Relaxed structures from a DFT study of H at the Σ9 (111)/(-1-15)[1-10] asymmetric tilt grain boundary in fcc Cu

They can include metastable forms and reference structures, such as a clean host or a free molecule. Learned potentials proposed many of the starting structures, and made any amorphous part.

A periodic cell (216 Cu and 1 H atoms), relaxed in r2SCAN with the first 36 atoms held:
217
Lattice="7.5851 0 0 0 13.1378 0 0 6.1468 25.0538" pbc="T T T"
Cu 1.896 10.55 0.314
Cu 4.425 10.55 0.314
Cu 6.953 10.55 0.314
Cu 0.632 3.901 0.611
Cu 3.16 3.901 0.611
Cu 5.689 3.901 0.611
Cu 0.632 8.397 0.719
Cu 3.16 8.397 0.719
Cu 5.689 8.397 0.719
Cu 0.632 12.744 0.746
Cu 3.16 12.744 0.746
Cu 5.689 12.744 0.746
Cu 1.896 1.789 0.836
Cu 4.425 1.789 0.836
Cu 6.953 1.789 0.836
Cu 1.896 6.117 0.781
Cu 4.425 6.117 0.781
Cu 6.953 6.117 0.781
Cu 0.632 15.671 23.063
Cu 3.16 15.671 23.063
Cu 5.689 15.671 23.063
Cu 1.896 9.427 23.231
Cu 4.425 9.427 23.231
Cu 6.953 9.427 23.231
Cu 0.632 18.055 23.549
Cu 3.16 18.055 23.549
Cu 5.689 18.055 23.549
Cu 0.632 11.553 23.761
Cu 3.16 11.553 23.761
Cu 5.689 11.553 23.761
Cu 0.632 7.413 23.896
Cu 3.16 7.413 23.896
Cu 5.689 7.413 23.896
Cu 1.896 13.727 23.872
Cu 4.425 13.727 23.872
Cu 6.953 13.727 23.872
Cu 0.635 9.898 2.624
Cu 3.163 9.898 2.625
Cu 5.692 9.898 2.625
Cu 1.899 12.028 2.744
Cu 4.427 12.029 2.744
Cu 6.955 12.029 2.743
Cu 0.635 1.079 2.834
Cu 3.163 1.08 2.836
Cu 5.691 1.081 2.836
Cu 1.901 3.292 2.788
Cu 4.429 3.292 2.79
Cu 6.958 3.292 2.788
Cu 0.635 5.442 2.805
Cu 3.165 5.443 2.806
Cu 5.691 5.442 2.806
Cu 1.899 7.664 2.761
Cu 4.428 7.665 2.762
Cu 6.956 7.664 2.761
Cu 1.904 9.148 4.748
Cu 4.432 9.148 4.749
Cu 6.961 9.148 4.748
Cu 0.64 6.937 4.818
Cu 3.167 6.938 4.817
Cu 5.697 6.937 4.818
Cu 0.639 11.313 4.783
Cu 3.167 11.314 4.785
Cu 5.696 11.314 4.785
Cu 1.904 13.502 4.845
Cu 4.432 13.503 4.846
Cu 6.96 13.503 4.845
Cu 0.641 2.56 4.862
Cu 3.17 2.562 4.868
Cu 5.698 2.562 4.867
Cu 1.905 4.738 4.876
Cu 4.432 4.737 4.883
Cu 6.96 4.738 4.877
Cu 0.641 8.412 6.835
Cu 3.169 8.412 6.835
Cu 5.699 8.412 6.836
Cu 1.905 10.585 6.848
Cu 4.433 10.586 6.849
Cu 6.961 10.585 6.848
Cu 1.906 1.833 6.926
Cu 4.436 1.835 6.929
Cu 6.964 1.833 6.926
Cu 0.642 4.004 6.95
Cu 1.906 6.214 6.893
Cu 4.433 6.22 6.89
Cu 6.96 6.214 6.893
Cu 0.642 12.777 6.859
Cu 3.171 12.783 6.863
Cu 5.698 12.784 6.863
Cu 3.172 4.005 6.966
Cu 5.696 4.006 6.965
Cu 0.643 5.51 8.938
Cu 3.181 5.498 8.947
Cu 5.691 5.498 8.947
Cu 1.911 7.709 8.918
Cu 4.437 7.715 8.916
Cu 6.965 7.709 8.918
Cu 0.645 9.853 8.934
Cu 3.172 9.854 8.933
Cu 5.702 9.855 8.933
Cu 1.912 12.064 8.872
Cu 4.439 12.067 8.874
Cu 6.967 12.065 8.873
Cu 0.647 14.236 8.955
Cu 3.176 14.248 8.971
Cu 5.702 14.248 8.971
Cu 1.941 3.238 9.063
Cu 4.438 3.249 9.103
Cu 6.936 3.237 9.062
H 0.646 3.866 10.173
Cu 3.176 7.038 10.946
Cu 5.706 7.039 10.946
Cu 0.651 11.373 10.869
Cu 3.179 11.37 10.871
Cu 5.707 11.371 10.87
Cu 1.942 4.772 11.007
Cu 4.438 4.754 10.997
Cu 6.933 4.771 11.007
Cu 0.648 7.053 10.95
Cu 4.441 13.547 10.976
Cu 1.911 13.556 10.971
Cu 6.972 13.556 10.971
Cu 1.918 9.264 11.132
Cu 4.446 9.257 11.126
Cu 6.973 9.265 11.133
Cu 3.186 15.733 11.446
Cu 5.692 15.734 11.447
Cu 0.646 15.733 11.515
Cu 0.64 5.565 12.91
Cu 3.171 5.561 12.91
Cu 5.693 5.559 12.909
Cu 1.912 11.861 12.865
Cu 4.44 11.862 12.866
Cu 6.968 11.861 12.865
Cu 1.905 7.739 13.025
Cu 4.432 7.74 13.025
Cu 6.958 7.739 13.025
Cu 1.919 14.353 13.24
Cu 4.444 14.351 13.241
Cu 6.968 14.353 13.24
Cu 0.646 9.863 13.578
Cu 3.175 9.865 13.581
Cu 5.702 9.865 13.581
Cu 1.905 3.612 13.728
Cu 4.432 3.607 13.728
Cu 6.96 3.612 13.727
Cu 0.647 12.731 14.728
Cu 3.175 12.731 14.728
Cu 5.705 12.731 14.728
Cu 1.902 6.11 14.886
Cu 4.43 6.109 14.885
Cu 6.957 6.11 14.886
Cu 1.913 8.505 15.336
Cu 4.442 8.505 15.337
Cu 6.97 8.505 15.337
Cu 0.645 15.128 15.278
Cu 3.173 15.128 15.279
Cu 5.702 15.128 15.279
Cu 1.906 10.892 15.779
Cu 4.434 10.893 15.778
Cu 6.964 10.891 15.779
Cu 0.636 4.326 15.949
Cu 3.164 4.325 15.949
Cu 5.693 4.325 15.949
Cu 1.908 13.428 16.72
Cu 4.436 13.427 16.72
Cu 6.964 13.428 16.72
Cu 0.64 6.881 16.843
Cu 3.169 6.881 16.844
Cu 5.697 6.881 16.845
Cu 0.642 9.278 17.367
Cu 3.171 9.278 17.367
Cu 5.699 9.278 17.367
Cu 1.903 15.826 17.366
Cu 4.431 15.825 17.366
Cu 6.96 15.826 17.366
Cu 0.637 11.653 17.906
Cu 3.166 11.653 17.907
Cu 5.694 11.653 17.906
Cu 1.9 5.111 18.014
Cu 4.428 5.11 18.013
Cu 6.957 5.111 18.015
Cu 0.64 14.157 18.766
Cu 3.168 14.157 18.766
Cu 5.696 14.157 18.766
Cu 1.904 7.618 18.889
Cu 4.432 7.619 18.89
Cu 6.961 7.618 18.889
Cu 1.9 9.992 19.43
Cu 4.428 9.992 19.43
Cu 6.957 9.992 19.43
Cu 0.636 16.58 19.414
Cu 3.165 16.58 19.415
Cu 5.693 16.58 19.415
Cu 1.899 12.392 19.947
Cu 4.428 12.392 19.947
Cu 6.956 12.392 19.947
Cu 0.634 5.836 20.058
Cu 3.163 5.836 20.058
Cu 5.691 5.836 20.058
Cu 1.902 14.946 20.832
Cu 4.43 14.946 20.832
Cu 6.959 14.946 20.832
Cu 0.636 8.381 21.024
Cu 3.164 8.381 21.025
Cu 5.693 8.381 21.024
Cu 0.629 10.769 21.458
Cu 3.158 10.769 21.457
Cu 5.686 10.769 21.457
Cu 1.897 17.276 21.506
Cu 4.425 17.276 21.506
Cu 6.953 17.276 21.506
Cu 0.637 13.167 21.9
Cu 3.165 13.168 21.9
Cu 5.693 13.168 21.9
Cu 1.897 6.527 22.046
Cu 4.425 6.527 22.047
Cu 6.953 6.528 22.046

A periodic cell (216 Cu and 1 H atoms), relaxed in r2SCAN with the first 36 atoms held:
217
Lattice="7.5851 0 0 0 13.1378 0 0 6.1468 25.0538" pbc="T T T"
Cu 1.896 10.55 0.314
Cu 4.425 10.55 0.314
Cu 6.953 10.55 0.314
Cu 0.632 3.901 0.611
Cu 3.16 3.901 0.611
Cu 5.689 3.901 0.611
Cu 0.632 8.397 0.719
Cu 3.16 8.397 0.719
Cu 5.689 8.397 0.719
Cu 0.632 12.744 0.746
Cu 3.16 12.744 0.746
Cu 5.689 12.744 0.746
Cu 1.896 1.789 0.836
Cu 4.425 1.789 0.836
Cu 6.953 1.789 0.836
Cu 1.896 6.117 0.781
Cu 4.425 6.117 0.781
Cu 6.953 6.117 0.781
Cu 0.632 15.671 23.063
Cu 3.16 15.671 23.063
Cu 5.689 15.671 23.063
Cu 1.896 9.427 23.231
Cu 4.425 9.427 23.231
Cu 6.953 9.427 23.231
Cu 0.632 18.055 23.549
Cu 3.16 18.055 23.549
Cu 5.689 18.055 23.549
Cu 0.632 11.553 23.761
Cu 3.16 11.553 23.761
Cu 5.689 11.553 23.761
Cu 0.632 7.413 23.896
Cu 3.16 7.413 23.896
Cu 5.689 7.413 23.896
Cu 1.896 13.727 23.872
Cu 4.425 13.727 23.872
Cu 6.953 13.727 23.872
Cu 0.635 9.902 2.623
Cu 3.164 9.902 2.623
Cu 5.692 9.902 2.623
Cu 1.899 12.031 2.744
Cu 4.428 12.033 2.746
Cu 6.956 12.033 2.746
Cu 0.636 1.082 2.836
Cu 3.164 1.082 2.836
Cu 5.692 1.083 2.838
Cu 1.901 3.295 2.787
Cu 4.431 3.295 2.788
Cu 6.957 3.295 2.788
Cu 0.636 5.445 2.804
Cu 3.164 5.446 2.804
Cu 5.692 5.446 2.805
Cu 1.899 7.669 2.76
Cu 4.428 7.669 2.761
Cu 6.957 7.669 2.761
Cu 1.905 9.155 4.746
Cu 4.434 9.156 4.748
Cu 6.963 9.156 4.748
Cu 0.641 6.944 4.815
Cu 3.169 6.944 4.814
Cu 5.698 6.945 4.815
Cu 0.64 11.32 4.788
Cu 3.169 11.32 4.788
Cu 5.697 11.321 4.789
Cu 1.905 13.506 4.847
Cu 0.641 2.566 4.863
Cu 3.172 2.566 4.863
Cu 5.699 2.565 4.87
Cu 1.905 4.744 4.876
Cu 4.433 4.744 4.876
Cu 6.962 4.744 4.877
Cu 4.434 13.508 4.852
Cu 6.962 13.507 4.852
Cu 0.643 8.42 6.833
Cu 3.171 8.421 6.833
Cu 5.7 8.424 6.833
Cu 1.909 1.839 6.918
Cu 4.437 1.841 6.934
Cu 6.965 1.841 6.934
Cu 1.906 6.225 6.886
Cu 4.435 6.227 6.886
Cu 6.962 6.227 6.886
Cu 1.906 10.592 6.851
Cu 4.435 10.597 6.854
Cu 6.964 10.596 6.854
Cu 0.645 12.79 6.872
Cu 3.171 12.79 6.872
Cu 5.701 12.791 6.873
Cu 0.64 4.011 6.954
Cu 3.174 4.011 6.954
Cu 5.7 4.014 6.954
Cu 0.641 5.502 8.938
Cu 3.179 5.502 8.938
Cu 5.702 5.503 8.939
Cu 1.911 7.716 8.91
Cu 4.441 7.717 8.91
Cu 6.967 7.717 8.91
Cu 0.646 9.859 8.935
Cu 3.176 9.859 8.934
Cu 5.704 9.864 8.934
Cu 1.913 12.065 8.883
Cu 4.441 12.078 8.888
Cu 6.971 12.078 8.888
Cu 1.911 3.294 9.042
Cu 0.64 14.257 8.97
Cu 3.184 14.258 8.971
Cu 5.705 14.27 8.989
Cu 4.449 3.268 9.072
Cu 6.958 3.268 9.073
H 1.91 15.118 10.283
Cu 0.648 7.04 10.937
Cu 3.181 7.04 10.936
Cu 5.707 7.034 10.936
Cu 0.651 11.362 10.884
Cu 3.183 11.362 10.884
Cu 5.709 11.357 10.886
Cu 1.911 4.785 10.967
Cu 4.442 4.761 10.972
Cu 6.967 4.761 10.972
Cu 1.915 13.518 11.014
Cu 4.452 13.541 10.989
Cu 6.961 13.541 10.99
Cu 6.976 9.25 11.125
Cu 1.919 9.252 11.128
Cu 4.447 9.251 11.127
Cu 5.706 15.741 11.419
Cu 0.635 15.777 11.507
Cu 3.192 15.779 11.51
Cu 0.642 5.531 12.885
Cu 3.17 5.531 12.885
Cu 5.699 5.539 12.889
Cu 1.914 11.852 12.887
Cu 4.442 11.856 12.882
Cu 6.971 11.856 12.883
Cu 1.906 7.714 13.014
Cu 4.433 7.715 13.014
Cu 6.963 7.716 13.014
Cu 4.449 14.351 13.246
Cu 6.974 14.351 13.246
Cu 1.918 14.345 13.276
Cu 0.648 9.842 13.562
Cu 3.177 9.841 13.561
Cu 5.704 9.842 13.556
Cu 4.435 3.601 13.736
Cu 6.964 3.6 13.736
Cu 1.907 3.604 13.755
Cu 0.647 12.728 14.745
Cu 3.181 12.728 14.745
Cu 5.706 12.733 14.74
Cu 1.903 6.091 14.867
Cu 4.43 6.091 14.868
Cu 6.961 6.091 14.868
Cu 1.914 8.49 15.324
Cu 4.443 8.49 15.324
Cu 6.971 8.49 15.324
Cu 0.644 15.125 15.295
Cu 3.18 15.125 15.295
Cu 5.704 15.124 15.288
Cu 1.909 10.878 15.764
Cu 4.439 10.878 15.767
Cu 6.964 10.878 15.768
Cu 0.638 4.323 15.961
Cu 3.167 4.323 15.962
Cu 5.695 4.32 15.954
Cu 1.91 13.425 16.731
Cu 4.44 13.424 16.733
Cu 6.965 13.424 16.733
Cu 0.642 6.868 16.83
Cu 3.17 6.869 16.83
Cu 5.699 6.867 16.829
Cu 0.644 9.267 17.355
Cu 3.172 9.267 17.355
Cu 5.7 9.266 17.357
Cu 1.905 15.823 17.376
Cu 4.435 15.823 17.378
Cu 6.96 15.822 17.377
Cu 0.64 11.642 17.9
Cu 3.168 11.642 17.9
Cu 5.696 11.641 17.901
Cu 1.901 5.11 18.022
Cu 4.431 5.108 18.02
Cu 6.957 5.108 18.02
Cu 0.642 14.153 18.774
Cu 3.17 14.153 18.774
Cu 5.698 14.153 18.776
Cu 1.905 7.611 18.878
Cu 4.433 7.61 18.877
Cu 6.962 7.611 18.877
Cu 1.901 9.984 19.423
Cu 4.43 9.984 19.423
Cu 6.958 9.984 19.423
Cu 0.638 16.578 19.421
Cu 3.166 16.578 19.421
Cu 5.694 16.579 19.423
Cu 1.901 12.382 19.943
Cu 4.429 12.382 19.944
Cu 6.958 12.382 19.943
Cu 0.635 5.837 20.061
Cu 3.164 5.837 20.061
Cu 5.692 5.837 20.061
Cu 1.903 14.943 20.838
Cu 4.431 14.944 20.839
Cu 6.96 14.944 20.838
Cu 0.637 8.375 21.016
Cu 3.165 8.376 21.016
Cu 5.694 8.375 21.016
Cu 0.631 10.762 21.455
Cu 3.159 10.762 21.455
Cu 5.687 10.762 21.455
Cu 1.897 17.276 21.508
Cu 4.425 17.277 21.508
Cu 6.954 17.277 21.508
Cu 0.638 13.162 21.898
Cu 3.166 13.162 21.898
Cu 5.694 13.162 21.898
Cu 1.897 6.528 22.048
Cu 4.425 6.528 22.049
Cu 6.954 6.528 22.049

A periodic cell (215 Cu and 1 H atoms), relaxed in r2SCAN with the first 36 atoms held:
216
Lattice="7.5851 0 0 0 13.1378 0 0 6.1468 25.0538" pbc="T T T"
Cu 1.896 10.55 0.314
Cu 4.425 10.55 0.314
Cu 6.953 10.55 0.314
Cu 0.632 3.901 0.611
Cu 3.16 3.901 0.611
Cu 5.689 3.901 0.611
Cu 0.632 8.397 0.719
Cu 3.16 8.397 0.719
Cu 5.689 8.397 0.719
Cu 0.632 12.744 0.746
Cu 3.16 12.744 0.746
Cu 5.689 12.744 0.746
Cu 1.896 1.789 0.836
Cu 4.425 1.789 0.836
Cu 6.953 1.789 0.836
Cu 1.896 6.117 0.781
Cu 4.425 6.117 0.781
Cu 6.953 6.117 0.781
Cu 0.632 15.671 23.063
Cu 3.16 15.671 23.063
Cu 5.689 15.671 23.063
Cu 1.896 9.427 23.231
Cu 4.425 9.427 23.231
Cu 6.953 9.427 23.231
Cu 0.632 18.055 23.549
Cu 3.16 18.055 23.549
Cu 5.689 18.055 23.549
Cu 0.632 11.553 23.761
Cu 3.16 11.553 23.761
Cu 5.689 11.553 23.761
Cu 0.632 7.413 23.896
Cu 3.16 7.413 23.896
Cu 5.689 7.413 23.896
Cu 1.896 13.727 23.872
Cu 4.425 13.727 23.872
Cu 6.953 13.727 23.872
Cu 0.634 9.886 2.634
Cu 3.163 9.886 2.634
Cu 5.692 9.886 2.634
Cu 1.899 12.019 2.744
Cu 4.427 12.019 2.744
Cu 6.955 12.019 2.744
Cu 0.635 1.072 2.839
Cu 3.163 1.072 2.838
Cu 5.691 1.073 2.839
Cu 1.901 3.284 2.797
Cu 4.429 3.284 2.797
Cu 6.958 3.284 2.797
Cu 0.636 5.433 2.815
Cu 3.164 5.433 2.815
Cu 5.692 5.433 2.815
Cu 1.899 7.653 2.77
Cu 4.428 7.653 2.77
Cu 6.956 7.653 2.77
Cu 0.639 6.916 4.838
Cu 3.168 6.916 4.838
Cu 5.696 6.916 4.838
Cu 1.904 9.128 4.761
Cu 4.432 9.127 4.762
Cu 6.96 9.127 4.762
Cu 0.639 11.299 4.788
Cu 3.167 11.299 4.788
Cu 5.695 11.299 4.789
Cu 0.64 2.546 4.878
Cu 3.169 2.546 4.878
Cu 5.697 2.547 4.879
Cu 1.903 4.72 4.9
Cu 4.432 4.721 4.901
Cu 6.96 4.72 4.901
Cu 1.903 13.488 4.851
Cu 4.432 13.488 4.851
Cu 6.96 13.488 4.85
Cu 1.905 1.816 6.94
Cu 4.433 1.815 6.939
Cu 6.962 1.815 6.939
Cu 1.903 6.185 6.928
Cu 4.432 6.184 6.929
Cu 6.96 6.184 6.929
Cu 0.641 8.382 6.854
Cu 3.167 8.382 6.855
Cu 5.697 8.382 6.856
Cu 1.904 10.564 6.851
Cu 4.432 10.564 6.852
Cu 6.961 10.564 6.851
Cu 0.64 12.764 6.87
Cu 3.17 12.764 6.87
Cu 5.697 12.764 6.872
Cu 0.64 3.979 6.993
Cu 3.168 3.98 6.993
Cu 5.696 3.979 6.995
Cu 4.431 7.669 8.945
Cu 6.97 7.669 8.944
Cu 0.645 9.822 8.932
Cu 3.17 9.822 8.932
Cu 5.7 9.824 8.928
Cu 1.91 12.037 8.878
Cu 4.437 12.038 8.883
Cu 6.967 12.038 8.882
Cu 0.644 5.449 9.003
Cu 3.169 5.449 9.003
Cu 5.7 5.447 9.005
Cu 1.908 7.668 8.951
Cu 0.644 14.233 8.975
Cu 3.173 14.233 8.975
Cu 5.701 14.235 8.977
Cu 1.907 3.234 9.125
Cu 4.435 3.23 9.121
Cu 6.965 3.23 9.123
Cu 0.649 11.313 10.883
Cu 3.179 11.313 10.884
Cu 5.707 11.318 10.886
Cu 0.65 6.976 10.994
Cu 3.174 6.976 10.994
Cu 5.704 6.997 10.966
Cu 1.912 13.485 10.958
Cu 4.442 13.497 10.966
Cu 6.966 13.497 10.967
Cu 1.909 4.712 11.089
Cu 4.425 4.714 11.071
Cu 6.979 4.716 11.074
Cu 1.916 9.201 11.13
Cu 4.446 9.209 11.107
Cu 6.973 9.208 11.106
Cu 0.647 15.673 11.377
Cu 3.173 15.673 11.376
Cu 5.703 15.695 11.402
Cu 5.694 5.568 12.94
Cu 1.911 11.832 12.877
Cu 4.436 11.853 12.875
Cu 6.972 11.853 12.876
Cu 0.677 5.569 13.039
Cu 3.128 5.568 13.034
Cu 4.42 7.734 13.028
Cu 6.966 7.733 13.027
Cu 1.901 7.702 13.061
Cu 1.914 14.299 13.202
Cu 4.442 14.347 13.212
Cu 6.971 14.346 13.212
Cu 1.9 3.529 13.577
Cu 0.647 9.84 13.554
Cu 3.171 9.841 13.556
Cu 5.702 9.855 13.55
Cu 4.427 3.599 13.664
Cu 6.96 3.598 13.662
Cu 0.648 12.748 14.726
Cu 3.174 12.747 14.725
Cu 5.703 12.755 14.719
Cu 4.45 6.178 14.895
Cu 6.93 6.178 14.894
Cu 5.701 15.147 15.246
Cu 0.65 15.156 15.237
Cu 3.167 15.155 15.237
Cu 1.916 8.478 15.315
Cu 4.44 8.544 15.332
Cu 6.976 8.543 15.331
Cu 1.906 10.887 15.749
Cu 0.66 4.391 15.799
Cu 3.132 4.39 15.798
Cu 4.439 10.921 15.769
Cu 6.959 10.92 15.768
Cu 5.689 4.352 15.893
H 1.902 5.667 16.261
Cu 1.908 13.452 16.705
Cu 4.435 13.462 16.703
Cu 6.967 13.462 16.704
Cu 0.655 6.893 16.795
Cu 3.158 6.894 16.8
Cu 5.697 6.921 16.851
Cu 1.903 15.855 17.316
Cu 4.42 15.87 17.318
Cu 6.971 15.87 17.317
Cu 0.651 9.283 17.351
Cu 3.168 9.284 17.351
Cu 5.702 9.315 17.363
Cu 0.64 11.667 17.886
Cu 3.166 11.668 17.885
Cu 5.697 11.688 17.895
Cu 1.901 5.111 17.991
Cu 4.434 5.125 17.979
Cu 6.955 5.126 17.977
Cu 0.64 14.181 18.743
Cu 3.169 14.181 18.741
Cu 5.697 14.191 18.738
Cu 1.905 7.633 18.881
Cu 4.427 7.633 18.876
Cu 6.97 7.631 18.873
Cu 1.903 10.009 19.418
Cu 4.428 10.013 19.419
Cu 6.962 10.011 19.42
Cu 0.637 16.593 19.391
Cu 3.165 16.592 19.391
Cu 5.694 16.595 19.389
Cu 1.9 12.411 19.932
Cu 4.429 12.415 19.934
Cu 6.957 12.415 19.934
Cu 0.636 5.842 20.04
Cu 3.164 5.841 20.039
Cu 5.692 5.846 20.04
Cu 1.902 14.954 20.818
Cu 4.43 14.956 20.816
Cu 6.96 14.956 20.817
Cu 0.637 8.39 21.016
Cu 3.166 8.391 21.016
Cu 5.695 8.389 21.008
Cu 0.632 10.78 21.451
Cu 3.159 10.78 21.452
Cu 5.688 10.779 21.45
Cu 1.897 17.28 21.5
Cu 4.426 17.281 21.497
Cu 6.953 17.281 21.496
Cu 0.638 13.177 21.896
Cu 3.165 13.177 21.896
Cu 5.694 13.179 21.896
Cu 1.897 6.532 22.038
Cu 4.425 6.532 22.038
Cu 6.954 6.532 22.038

A periodic cell (216 Cu and 1 H atoms), relaxed in r2SCAN with the first 36 atoms held:
217
Lattice="7.5851 0 0 0 13.1378 0 0 6.1468 25.0538" pbc="T T T"
Cu 1.896 10.55 0.314
Cu 4.425 10.55 0.314
Cu 6.953 10.55 0.314
Cu 0.632 3.901 0.611
Cu 3.16 3.901 0.611
Cu 5.689 3.901 0.611
Cu 0.632 8.397 0.719
Cu 3.16 8.397 0.719
Cu 5.689 8.397 0.719
Cu 0.632 12.744 0.746
Cu 3.16 12.744 0.746
Cu 5.689 12.744 0.746
Cu 1.896 1.789 0.836
Cu 4.425 1.789 0.836
Cu 6.953 1.789 0.836
Cu 1.896 6.117 0.781
Cu 4.425 6.117 0.781
Cu 6.953 6.117 0.781
Cu 0.632 15.671 23.063
Cu 3.16 15.671 23.063
Cu 5.689 15.671 23.063
Cu 1.896 9.427 23.231
Cu 4.425 9.427 23.231
Cu 6.953 9.427 23.231
Cu 0.632 18.055 23.549
Cu 3.16 18.055 23.549
Cu 5.689 18.055 23.549
Cu 0.632 11.553 23.761
Cu 3.16 11.553 23.761
Cu 5.689 11.553 23.761
Cu 0.632 7.413 23.896
Cu 3.16 7.413 23.896
Cu 5.689 7.413 23.896
Cu 1.896 13.727 23.872
Cu 4.425 13.727 23.872
Cu 6.953 13.727 23.872
Cu 0.634 9.901 2.62
Cu 3.163 9.901 2.619
Cu 5.691 9.901 2.62
Cu 1.898 12.033 2.738
Cu 4.427 12.033 2.738
Cu 6.955 12.034 2.738
Cu 0.635 1.087 2.832
Cu 3.163 1.087 2.832
Cu 5.691 1.086 2.832
Cu 1.9 3.298 2.788
Cu 4.429 3.298 2.789
Cu 6.957 3.299 2.789
Cu 0.635 5.446 2.81
Cu 3.163 5.446 2.809
Cu 5.691 5.446 2.809
Cu 1.899 7.667 2.761
Cu 4.428 7.667 2.761
Cu 6.956 7.667 2.761
Cu 1.903 9.153 4.742
Cu 4.431 9.154 4.742
Cu 6.959 9.154 4.744
Cu 0.638 6.941 4.821
Cu 3.167 6.941 4.82
Cu 5.695 6.941 4.821
Cu 0.637 11.322 4.775
Cu 3.166 11.322 4.774
Cu 5.695 11.322 4.775
Cu 1.903 13.512 4.835
Cu 4.431 13.512 4.836
Cu 6.959 13.513 4.835
Cu 0.64 2.57 4.865
Cu 3.168 2.571 4.866
Cu 5.696 2.57 4.865
Cu 1.903 4.743 4.887
Cu 4.431 4.743 4.887
Cu 6.959 4.744 4.888
Cu 0.639 8.421 6.83
Cu 3.167 8.419 6.829
Cu 5.696 8.421 6.83
Cu 1.902 10.598 6.832
Cu 4.432 10.598 6.831
Cu 6.96 10.597 6.837
Cu 0.64 12.799 6.844
Cu 3.168 12.797 6.845
Cu 5.698 12.799 6.844
Cu 1.904 1.847 6.922
Cu 4.432 1.847 6.922
Cu 6.961 1.847 6.922
Cu 1.902 6.221 6.899
Cu 4.431 6.221 6.899
Cu 6.959 6.223 6.901
Cu 0.639 4.01 6.974
Cu 3.167 4.011 6.977
Cu 5.695 4.011 6.975
Cu 1.907 12.092 8.843
Cu 4.439 12.092 8.843
Cu 6.966 12.094 8.845
Cu 1.906 7.718 8.91
Cu 4.438 7.718 8.91
Cu 6.964 7.722 8.912
Cu 0.643 9.87 8.914
Cu 3.172 9.871 8.903
Cu 5.701 9.869 8.915
Cu 0.641 5.497 8.96
Cu 3.17 5.5 8.962
Cu 5.701 5.497 8.961
Cu 0.644 14.274 8.957
Cu 3.172 14.272 8.957
Cu 5.701 14.274 8.957
Cu 1.908 3.262 9.102
Cu 4.435 3.262 9.102
Cu 6.964 3.261 9.1
Cu 0.647 11.398 10.832
Cu 3.176 11.406 10.822
Cu 5.706 11.397 10.832
Cu 0.636 7.045 10.944
Cu 3.174 7.035 10.944
Cu 5.715 7.045 10.944
Cu 1.908 4.772 11.003
Cu 4.437 4.771 11.003
Cu 6.965 4.761 11.004
Cu 1.91 13.576 10.955
Cu 4.439 13.575 10.955
Cu 6.967 13.573 10.954
Cu 1.884 9.288 11.085
Cu 4.472 9.287 11.085
Cu 6.971 9.283 11.131
Cu 0.646 15.757 11.431
Cu 3.173 15.759 11.432
Cu 5.699 15.756 11.43
H 3.179 8.614 12.124
Cu 1.91 11.863 12.823
Cu 4.438 11.864 12.823
Cu 6.966 11.868 12.825
Cu 0.64 5.574 12.908
Cu 3.168 5.559 12.915
Cu 5.695 5.574 12.908
Cu 1.87 7.764 13.047
Cu 4.465 7.762 13.049
Cu 6.96 7.772 13.032
Cu 1.914 14.353 13.223
Cu 4.442 14.353 13.223
Cu 6.97 14.356 13.222
Cu 1.899 3.606 13.716
Cu 4.434 3.606 13.716
Cu 6.959 3.613 13.709
Cu 0.637 9.911 13.658
Cu 3.174 9.935 13.723
Cu 5.71 9.911 13.659
Cu 0.645 12.709 14.704
Cu 3.174 12.702 14.703
Cu 5.703 12.709 14.704
Cu 1.902 6.115 14.888
Cu 4.428 6.114 14.888
Cu 6.958 6.115 14.886
Cu 0.642 15.116 15.263
Cu 3.172 15.111 15.262
Cu 5.702 15.116 15.262
Cu 1.906 8.5 15.375
Cu 4.444 8.501 15.376
Cu 6.968 8.504 15.362
Cu 1.902 10.896 15.821
Cu 4.437 10.897 15.821
Cu 6.962 10.898 15.82
Cu 0.635 4.319 15.936
Cu 3.164 4.314 15.935
Cu 5.693 4.318 15.936
Cu 1.906 13.415 16.703
Cu 4.435 13.415 16.702
Cu 6.963 13.415 16.705
Cu 0.637 6.872 16.857
Cu 3.168 6.872 16.858
Cu 5.699 6.872 16.857
Cu 0.639 9.274 17.393
Cu 3.17 9.273 17.393
Cu 5.701 9.273 17.393
Cu 1.902 15.815 17.352
Cu 4.431 15.815 17.352
Cu 6.959 15.816 17.352
Cu 0.637 11.656 17.926
Cu 3.165 11.656 17.926
Cu 5.692 11.656 17.926
Cu 1.899 5.097 18.009
Cu 4.428 5.097 18.009
Cu 6.956 5.096 18.012
Cu 3.167 14.15 18.755
Cu 0.639 14.15 18.755
Cu 5.695 14.15 18.755
Cu 1.902 7.613 18.901
Cu 4.432 7.613 18.901
Cu 6.96 7.612 18.904
Cu 1.899 9.991 19.445
Cu 4.428 9.991 19.445
Cu 6.956 9.991 19.446
Cu 0.636 16.57 19.407
Cu 3.164 16.57 19.407
Cu 5.692 16.57 19.408
Cu 1.899 12.395 19.957
Cu 4.427 12.395 19.957
Cu 6.955 12.395 19.956
Cu 0.634 5.825 20.056
Cu 3.162 5.825 20.055
Cu 5.69 5.825 20.056
Cu 1.901 14.941 20.826
Cu 4.429 14.941 20.826
Cu 6.958 14.941 20.825
Cu 0.636 8.38 21.035
Cu 3.164 8.379 21.034
Cu 5.692 8.38 21.035
Cu 0.629 10.771 21.464
Cu 3.157 10.771 21.463
Cu 5.686 10.771 21.464
Cu 1.896 17.27 21.503
Cu 4.424 17.27 21.504
Cu 6.953 17.27 21.503
Cu 0.636 13.171 21.904
Cu 3.164 13.17 21.905
Cu 5.693 13.171 21.904
Cu 1.896 6.522 22.045
Cu 4.424 6.522 22.045
Cu 6.953 6.522 22.044
